Relaxed structures: P-3m1 MgCl2(0001) on P21 Te2O5(100)

7 cells of MgCl2(0001) on 2 of Te2O5(100), with [1-540] along [011]; the film is strained by −2.1% and −4.6% in the plane and +3.5% along its normal. The learned potential PET-MAD placed the film on the substrate, for up to three pairs of terminations. DFT then relaxed up to 6 Å on each side of the interface, with the rest of the substrate held and the rest of the film rigid, and the same atoms of each slab alone.

The interface (56 Cl, 28 Mg, 80 O and 32 Te atoms), relaxed in r2SCAN+rVV10:
196
Lattice="4.6808 7.9026 0 -4.6808 7.9026 0 0 0 60.48" pbc="T T F"
O -2.385 4.751 7.931
O 2.295 4.751 7.931
O 0.811 2.86 9.194
O 0.811 10.763 9.194
Te 1.845 4.409 9.622
Te 1.845 12.311 9.622
Te -0.061 1.364 10.228
O -1.935 6.081 10.164
O 2.746 6.081 10.164
Te -0.061 9.267 10.228
O -3.087 8.374 10.332
O 1.593 8.374 10.332
O -1.648 3.404 10.758
O -1.648 11.307 10.758
O 0.617 5 11.038
O 0.617 12.902 11.038
O 0.459 2.379 11.805
Te -2.396 7.048 11.754
Te 2.284 7.048 11.754
O -0.77 7.997 11.757
O 3.911 7.997 11.757
O 0.459 10.282 11.805
Te -0.511 3.946 12.314
Te -0.511 11.849 12.314
O -1.383 5.524 12.776
O -1.383 13.427 12.776
O -1.602 2.778 13.401
O -1.602 10.681 13.401
O 0.756 4.254 13.722
O 0.756 12.156 13.722
O -3.696 9.383 14.4
O 0.985 9.383 14.4
Te -2.845 10.977 14.839
Te 1.836 10.977 14.839
O -1.902 4.661 15.341
O -1.902 12.563 15.341
Te 0.009 7.883 15.424
Te 0.009 15.786 15.424
O -3.029 6.994 15.51
O 1.652 6.994 15.51
O -1.616 9.974 15.981
O 3.064 9.974 15.981
O 0.724 3.552 16.37
O 0.724 11.454 16.37
O -0.688 6.532 16.841
O -0.688 14.434 16.841
Te -2.331 5.642 16.926
Te 2.349 5.642 16.926
O 0.438 0.963 17.01
O 0.438 8.865 17.01
Te -0.505 2.549 17.511
Te -0.505 10.452 17.511
O -1.356 4.142 17.95
O -1.356 12.045 17.95
O -1.63 9.309 18.576
O 3.051 9.309 18.576
O 0.71 2.811 18.957
O 0.71 10.713 18.957
O -3.696 7.978 19.584
O 0.985 7.978 19.584
Te -2.845 9.571 20.023
Te 1.836 9.571 20.023
O -1.902 3.255 20.524
O -1.902 11.157 20.524
Te 0.009 6.478 20.608
Te 0.009 14.38 20.608
O -3.029 5.588 20.693
O 1.652 5.588 20.693
O -1.616 8.568 21.164
O 3.064 8.568 21.164
O 0.724 2.146 21.553
O 0.724 10.049 21.553
O -0.688 5.126 22.024
O -0.688 13.029 22.024
Te -2.331 4.237 22.109
Te 2.349 4.237 22.109
O -4.242 7.459 22.193
O 0.438 7.459 22.193
Te -0.505 1.143 22.695
Te -0.505 9.046 22.695
O -1.356 2.736 23.133
O -1.356 10.639 23.133
O -1.607 7.877 23.788
O 3.079 7.899 23.804
O 0.733 1.444 24.122
O 0.71 9.319 24.149
O -3.751 6.628 24.774
O 0.975 6.595 24.754
Te -2.854 8.189 25.198
Te 1.827 8.171 25.229
O -1.879 9.738 25.713
O 2.748 9.763 25.72
O 1.635 4.146 25.782
Te -0.006 5.04 25.752
O 1.62 12.101 25.819
Te -0.036 12.982 25.79
O -1.76 7.119 26.467
O 2.984 7.152 26.475
O -3.994 8.75 26.72
O 0.686 8.677 26.783
O -0.699 3.699 27.163
O -0.689 11.611 27.17
O 0.397 6.028 27.323
Te -2.348 10.747 27.301
Te 2.305 10.778 27.303
O 0.358 13.944 27.393
Te -0.535 7.667 27.874
Te 4.23 7.756 27.887
O -1.485 9.249 28.308
O 3.116 9.224 28.321
O -4.397 7.6 29.494
O -0.261 7.202 29.56
Cl -0.487 1.857 31.84
Cl -2.483 7.488 31.849
Cl -1.822 10.87 31.819
Cl 1.522 12.004 31.82
Cl 0.192 5.221 31.857
Cl 3.499 6.34 31.858
Cl 0.882 8.634 31.874
Mg -4.487 7.856 33.227
Mg -1.141 8.982 33.248
Mg 0.858 3.341 33.266
Mg -1.812 5.608 33.252
Mg 1.528 6.73 33.283
Mg 2.207 10.123 33.276
Mg -0.481 12.371 33.256
Cl -1.145 3.724 34.68
Cl 2.205 4.831 34.684
Cl -0.47 7.104 34.681
Cl 2.892 8.23 34.679
Cl -3.143 9.356 34.662
Cl 0.193 10.494 34.67
Cl 0.866 13.872 34.66
Cl -0.479 1.823 37.79
Cl 0.189 5.209 37.79
Cl 3.533 6.338 37.79
Cl -2.485 7.467 37.79
Cl 0.858 8.596 37.79
Cl -1.817 10.854 37.79
Cl 1.527 11.983 37.79
Mg 0.865 3.323 39.202
Mg -1.81 5.581 39.202
Mg 1.534 6.71 39.202
Mg -4.484 7.839 39.202
Mg -1.141 8.968 39.202
Mg 2.202 10.097 39.202
Mg -0.472 12.355 39.202
Cl -1.134 3.695 40.612
Cl 2.21 4.824 40.612
Cl -0.465 7.082 40.612
Cl 2.878 8.211 40.612
Cl -3.14 9.34 40.612
Cl 0.204 10.469 40.612
Cl 0.872 13.856 40.612
Cl -0.479 1.823 43.838
Cl 0.189 5.209 43.838
Cl 3.533 6.338 43.838
Cl -2.485 7.467 43.838
Cl 0.858 8.596 43.838
Cl -1.817 10.854 43.838
Cl 1.527 11.983 43.838
Mg 0.865 3.323 45.25
Mg -1.81 5.581 45.25
Mg 1.534 6.71 45.25
Mg -4.484 7.839 45.25
Mg -1.141 8.968 45.25
Mg 2.202 10.097 45.25
Mg -0.472 12.355 45.25
Cl -1.134 3.695 46.66
Cl 2.21 4.824 46.66
Cl -0.465 7.082 46.66
Cl 2.878 8.211 46.66
Cl -3.14 9.34 46.66
Cl 0.204 10.469 46.66
Cl 0.872 13.856 46.66
Cl -0.444 1.793 49.761
Cl 0.225 5.18 49.761
Cl 3.568 6.308 49.761
Cl -2.45 7.437 49.761
Cl 0.893 8.566 49.761
Cl -1.781 10.824 49.761
Cl 1.562 11.953 49.761
Mg 0.903 3.294 51.174
Mg -1.771 5.552 51.174
Mg 1.572 6.681 51.174
Mg -4.446 7.81 51.174
Mg -1.103 8.939 51.174
Mg 2.241 10.068 51.174
Mg -0.434 12.326 51.174
Cl -1.095 3.668 52.593
Cl 2.248 4.797 52.593
Cl -0.427 7.055 52.593
Cl 2.916 8.184 52.593
Cl -3.102 9.313 52.593
Cl 0.242 10.442 52.593
Cl 0.91 13.829 52.593

The strained slab of P-3m1 MgCl2(0001) alone (56 Cl and 28 Mg atoms), relaxed in r2SCAN+rVV10:
84
Lattice="4.6808 7.9026 0 -4.6808 7.9026 0 0 0 34.56" pbc="T T F"
Cl -0.423 1.817 6.908
Cl 0.245 5.204 6.909
Cl 3.588 6.333 6.909
Cl -2.429 7.462 6.91
Cl 0.914 8.59 6.909
Cl -1.762 10.848 6.908
Cl 1.582 11.977 6.909
Mg 0.92 3.319 8.328
Mg -1.755 5.577 8.329
Mg 1.588 6.706 8.329
Mg -4.429 7.835 8.328
Mg -1.085 8.965 8.33
Mg 2.258 10.092 8.326
Mg -0.418 12.351 8.327
Cl -1.08 3.688 9.738
Cl 2.266 4.818 9.738
Cl -0.41 7.076 9.74
Cl 2.934 8.205 9.739
Cl -3.084 9.335 9.739
Cl 0.26 10.463 9.738
Cl 0.927 13.849 9.739
Cl -0.41 1.808 12.849
Cl 0.258 5.195 12.849
Cl 3.602 6.324 12.849
Cl -2.416 7.453 12.849
Cl 0.927 8.582 12.849
Cl -1.748 10.84 12.849
Cl 1.596 11.969 12.849
Mg 0.934 3.309 14.261
Mg -1.741 5.567 14.261
Mg 1.603 6.696 14.261
Mg -4.416 7.825 14.261
Mg -1.072 8.954 14.261
Mg 2.271 10.083 14.261
Mg -0.404 12.341 14.261
Cl -1.065 3.681 15.67
Cl 2.279 4.81 15.67
Cl -0.396 7.068 15.67
Cl 2.947 8.197 15.67
Cl -3.071 9.326 15.67
Cl 0.273 10.455 15.67
Cl 0.941 13.842 15.67
Cl -0.41 1.808 18.897
Cl 0.258 5.195 18.897
Cl 3.602 6.324 18.897
Cl -2.416 7.453 18.897
Cl 0.927 8.582 18.897
Cl -1.748 10.84 18.897
Cl 1.596 11.969 18.897
Mg 0.934 3.309 20.308
Mg -1.741 5.567 20.308
Mg 1.603 6.696 20.308
Mg -4.416 7.825 20.308
Mg -1.072 8.954 20.308
Mg 2.271 10.083 20.308
Mg -0.404 12.341 20.308
Cl -1.065 3.681 21.718
Cl 2.279 4.81 21.718
Cl -0.396 7.068 21.718
Cl 2.947 8.197 21.718
Cl -3.071 9.326 21.718
Cl 0.273 10.455 21.718
Cl 0.941 13.842 21.718
Cl -0.375 1.779 24.82
Cl 0.294 5.165 24.82
Cl 3.637 6.294 24.82
Cl -2.381 7.423 24.82
Cl 0.962 8.552 24.82
Cl -1.712 10.81 24.82
Cl 1.631 11.939 24.82
Mg 0.972 3.28 26.232
Mg -1.702 5.538 26.232
Mg 1.641 6.667 26.232
Mg -4.377 7.796 26.232
Mg -1.034 8.925 26.232
Mg 2.31 10.054 26.232
Mg -0.365 12.312 26.232
Cl -1.027 3.654 27.652
Cl 2.317 4.783 27.652
Cl -0.358 7.041 27.652
Cl 2.985 8.17 27.652
Cl -3.033 9.299 27.652
Cl 0.311 10.428 27.652
Cl 0.979 13.815 27.652

The interface (56 Cl, 28 Mg, 80 O and 32 Te atoms), relaxed in r2SCAN+rVV10:
196
Lattice="4.6808 7.9026 0 -4.6808 7.9026 0 0 0 57.6" pbc="T T F"
O -2.977 5.208 6.535
O 1.704 5.208 6.535
O 0.927 2.917 7.726
O 0.928 10.819 7.726
Te 1.797 4.562 8.194
Te 1.797 12.464 8.194
Te 0.091 1.403 8.748
Te 0.091 9.305 8.748
O -1.852 6.149 8.751
O 2.829 6.149 8.751
O -2.901 8.504 8.915
O 1.78 8.504 8.915
O -1.591 3.527 9.217
O -1.59 11.43 9.217
O 0.649 5.089 9.655
O 0.65 12.991 9.655
O 0.486 2.457 10.329
Te -2.256 7.148 10.333
Te 2.425 7.148 10.333
O -0.583 8.008 10.289
O 4.097 8.008 10.289
O 0.486 10.359 10.329
Te -0.515 3.996 10.847
Te -0.515 11.899 10.847
O -1.377 5.565 11.359
O -1.377 13.467 11.359
O -1.627 2.798 11.888
O -1.627 10.7 11.888
O 0.733 4.26 12.281
O 0.733 12.162 12.281
O -3.696 9.383 12.921
O 0.985 9.383 12.921
Te -2.845 10.977 13.36
Te 1.836 10.977 13.36
O -1.902 4.661 13.862
Te 0.009 7.883 13.945
O -1.902 12.563 13.862
Te 0.009 15.786 13.945
O -3.029 6.994 14.031
O 1.652 6.994 14.031
O -1.616 9.974 14.502
O 3.064 9.974 14.502
O 0.724 3.552 14.891
O 0.724 11.454 14.891
Te -2.331 5.642 15.447
Te 2.349 5.642 15.447
O -0.688 6.532 15.362
O -0.688 14.434 15.362
O 0.438 0.963 15.531
O 0.438 8.865 15.531
Te -0.505 2.549 16.032
Te -0.505 10.452 16.032
O -1.356 4.142 16.471
O -1.356 12.045 16.471
O -1.63 9.309 17.098
O 3.051 9.309 17.098
O 0.71 2.811 17.478
O 0.71 10.713 17.478
O -3.696 7.978 18.105
O 0.985 7.978 18.105
Te -2.845 9.571 18.543
Te 1.836 9.571 18.543
O -1.902 3.255 19.045
O -1.902 11.157 19.045
Te 0.009 6.478 19.129
Te 0.009 14.38 19.129
O -3.029 5.588 19.214
O 1.652 5.588 19.214
O -1.616 8.568 19.685
O 3.064 8.568 19.685
O 0.724 2.146 20.074
O 0.724 10.049 20.074
O -0.688 5.126 20.545
O -0.688 13.029 20.545
Te -2.331 4.237 20.63
Te 2.349 4.237 20.63
O -4.242 7.459 20.714
O 0.438 7.459 20.714
Te -0.505 1.143 21.215
Te -0.505 9.046 21.215
O -1.356 2.736 21.654
O -1.356 10.639 21.654
O -1.601 7.897 22.324
O 3.073 7.875 22.306
O 0.731 9.344 22.645
O 0.709 1.414 22.672
O -3.704 6.59 23.269
O 0.928 6.623 23.29
Te -2.855 8.167 23.749
Te 1.827 8.184 23.717
O 2.804 9.73 24.233
O -1.933 9.758 24.239
O 1.627 4.195 24.336
Te -0.031 5.073 24.306
O 1.643 12.042 24.3
Te 0.002 12.935 24.269
O -1.695 7.146 24.993
O 2.923 7.111 24.981
O 0.692 8.743 25.244
O -3.991 8.667 25.307
O -0.68 3.7 25.687
O -0.692 11.594 25.68
Te 2.341 10.741 25.82
Te -2.37 10.774 25.822
O 0.404 13.925 25.838
O 0.361 6.036 25.909
Te -0.452 7.748 26.406
Te 4.142 7.654 26.391
O -1.561 9.22 26.839
O 3.204 9.244 26.827
O 0.264 7.579 28.02
O -0.31 15.064 28.076
Cl 1.474 4.074 30.338
Cl 2.811 10.843 30.336
Cl -1.23 6.314 30.373
Cl 2.151 7.461 30.368
Cl -3.848 8.608 30.392
Cl -0.535 9.732 30.358
Cl 0.143 13.096 30.375
Mg 0.145 7.829 31.744
Mg -0.53 4.442 31.772
Mg 2.82 5.58 31.77
Mg -3.201 6.702 31.798
Mg 3.491 8.955 31.767
Mg -2.522 10.096 31.793
Mg 0.809 11.216 31.784
Cl 0.145 2.564 33.188
Cl -2.524 4.804 33.2
Cl 0.817 5.942 33.177
Cl 4.163 7.076 33.199
Cl -1.838 8.203 33.196
Cl 1.489 9.329 33.18
Cl -1.193 11.6 33.198
Cl 1.486 4.051 36.305
Cl -1.189 6.309 36.305
Cl 2.155 7.438 36.305
Cl -3.864 8.567 36.305
Cl -0.52 9.696 36.305
Cl 2.823 10.825 36.305
Cl 0.149 13.082 36.305
Mg -0.513 4.423 37.717
Mg 2.83 5.551 37.717
Mg -3.188 6.68 37.717
Mg 0.155 7.809 37.717
Mg 3.499 8.938 37.717
Mg -2.519 10.067 37.717
Mg 0.824 11.196 37.717
Cl 0.163 2.537 39.126
Cl -2.512 4.795 39.126
Cl 0.832 5.924 39.126
Cl 4.175 7.053 39.126
Cl -1.843 8.182 39.126
Cl 1.5 9.311 39.126
Cl -1.174 11.569 39.126
Cl 1.486 4.051 42.353
Cl -1.189 6.309 42.353
Cl 2.155 7.438 42.353
Cl -3.864 8.567 42.353
Cl -0.52 9.696 42.353
Cl 2.823 10.825 42.353
Cl 0.149 13.082 42.353
Mg -0.513 4.423 43.764
Mg 2.83 5.551 43.764
Mg -3.188 6.68 43.764
Mg 0.155 7.809 43.764
Mg 3.499 8.938 43.764
Mg -2.519 10.067 43.764
Mg 0.824 11.196 43.764
Cl 0.163 2.537 45.174
Cl -2.512 4.795 45.174
Cl 0.832 5.924 45.174
Cl 4.175 7.053 45.174
Cl -1.843 8.182 45.174
Cl 1.5 9.311 45.174
Cl -1.174 11.569 45.174
Cl 1.521 4.021 48.276
Cl -1.153 6.279 48.276
Cl 2.19 7.408 48.276
Cl -3.828 8.537 48.276
Cl -0.485 9.666 48.276
Cl 2.858 10.795 48.276
Cl 0.184 13.053 48.276
Mg -0.475 4.394 49.688
Mg 2.868 5.523 49.688
Mg -3.15 6.651 49.688
Mg 0.194 7.78 49.688
Mg 3.537 8.909 49.688
Mg -2.481 10.038 49.688
Mg 0.862 11.167 49.688
Cl 0.201 2.51 51.108
Cl -2.474 4.767 51.108
Cl 0.87 5.896 51.108
Cl -1.805 8.154 51.108
Cl 1.538 9.283 51.108
Cl -1.136 11.541 51.108
Cl -0.468 14.928 51.108
